Relaxed crystal structures

KIr2O4 (R-3m), relaxed in r2SCAN:
{"group": "R-3m", "cell": {"a": 6.307, "c": 18.244}, "sites": [["K", "6c", 0, 0, 0.1724], ["Ir", "3a", 0, 0, 0], ["Ir", "9e", 0.5, 0, 0], ["O", "6c", 0, 0, 0.3796], ["O", "18h", 0.8348, 0.1652, 0.0522]]}

KIr2O3(OH) (R-3m), relaxed in r2SCAN:
{"group": "R-3m", "cell": {"a": 6.433, "c": 17.842}, "sites": [["K", "6c", 0, 0, 0.1723], ["Ir", "3a", 0, 0, 0], ["Ir", "9e", 0.5, 0, 0], ["O", "6c", 0, 0, 0.3835], ["O", "18h", 0.8339, 0.1661, 0.0526], ["H", "6c", 0, 0, 0.4375]]}

CsIr3O6 (Cmcm), relaxed in r2SCAN:
{"group": "Cmcm", "cell": {"a": 9.412, "b": 5.436, "c": 13.71}, "sites": [["Cs", "4c", 0, 0.6651, 0.25], ["Ir", "4a", 0, 0, 0], ["Ir", "8e", 0.3326, 0, 0], ["O", "8f", 0, 0.3331, 0.0658], ["O", "16h", 0.3332, 0.3334, 0.0673]]}

TlIr3O6 (Cmcm), relaxed in r2SCAN:
{"group": "Cmcm", "cell": {"a": 9.405, "b": 5.43, "c": 12.718}, "sites": [["Tl", "4c", 0, 0.6666, 0.25], ["Ir", "4a", 0, 0, 0], ["Ir", "8e", 0.3331, 0, 0], ["O", "8f", 0, 0.3333, 0.0722], ["O", "16h", 0.3333, 0.3334, 0.0722]]}

Cs2Ir5O10 (P21/m), relaxed in r2SCAN:
{"group": "P2_1/m", "cell": {"a": 5.436, "b": 13.616, "c": 8.34, "beta": 108.98}, "sites": [["Cs", "2e", 0.6326, 0.25, -0.0473], ["Cs", "2e", 0.8782, 0.25, 0.4424], ["Ir", "2a", 0, 0, 0], ["Ir", "4f", 0.1988, 0.0019, 0.3998], ["Ir", "4f", 0.3987, -0.002, 0.8001], ["O", "4f", 0.3316, 0.0668, -0.0018], ["O", "4f", 0.5349, 0.0667, 0.4021], ["O", "4f", 0.7336, 0.0646, 0.7981], ["O", "4f", 0.9348, 0.0715, 0.1987], ["O", "4f", 0.1357, 0.0671, 0.6034]]}

LaW2O7 (I4/mmm), relaxed in r2SCAN:
{"group": "I4/mmm", "cell": {"a": 3.851, "c": 16.963}, "sites": [["La", "2b", 0, 0, 0.5], ["W", "4e", 0, 0, 0.1323], ["O", "2a", 0, 0, 0], ["O", "4e", 0, 0, 0.2317], ["O", "8g", 0, 0.5, 0.108]]}

Cs2Ir5O10 (P-1), relaxed in r2SCAN:
{"group": "P-1", "cell": {"a": 5.429, "b": 8.342, "c": 7.073, "alpha": 75.38, "beta": 98.84, "gamma": 109.01}, "sites": [["Cs", "2i", 0.8699, 0.2543, 0.5003], ["Ir", "1a", 0, 0, 0], ["Ir", "2i", 0.1974, 0.4001, -0.0001], ["Ir", "2i", 0.3991, 0.7989, 0.0045], ["O", "2i", 0.3514, -0.0222, 0.1347], ["O", "2i", 0.5466, 0.3744, 0.1279], ["O", "2i", 0.7483, 0.7742, 0.1338], ["O", "2i", 0.9473, 0.173, 0.1343], ["O", "2i", 0.1479, 0.5711, 0.143]]}

CsIr3O6 (P63/mmc), no spin, relaxed in r2SCAN:
{"group": "P6_3/mmc", "cell": {"a": 5.873, "c": 11.548}, "sites": [["Cs", "2c", "1/3", "2/3", 0.25], ["Ir", "2a", 0, 0, 0], ["Ir", "4f", "1/3", "2/3", 0.5946], ["O", "12k", 0.1562, 0.3124, 0.6018]]}

CsIr3O6 (P63/mcm), no spin, relaxed in r2SCAN:
{"group": "P6_3/mcm", "cell": {"a": 5.427, "c": 14.036}, "sites": [["Cs", "2a", 0, 0, 0.25], ["Ir", "2b", 0, 0, 0], ["Ir", "4d", "1/3", "2/3", 0], ["O", "12k", 0.334, 0, 0.0656]]}

Cs2Ir5O10 (C2/m), relaxed in r2SCAN:
{"group": "C2/m", "cell": {"a": 13.864, "b": 3.239, "c": 10.159, "beta": 88.95}, "sites": [["Cs", "4i", 0.7458, 0, 0.1684], ["Ir", "2b", 0, 0.5, 0], ["Ir", "4i", 0.9922, 0, 0.2699], ["Ir", "4i", 0.8461, 0.5, 0.5127], ["O", "4i", 0.9281, 0.5, 0.1807], ["O", "4i", 0.0633, 0, 0.0929], ["O", "4i", 0.904, 0, 0.4237], ["O", "4i", 0.0577, 0.5, 0.3459], ["O", "4i", 0.7759, 0, 0.5972]]}
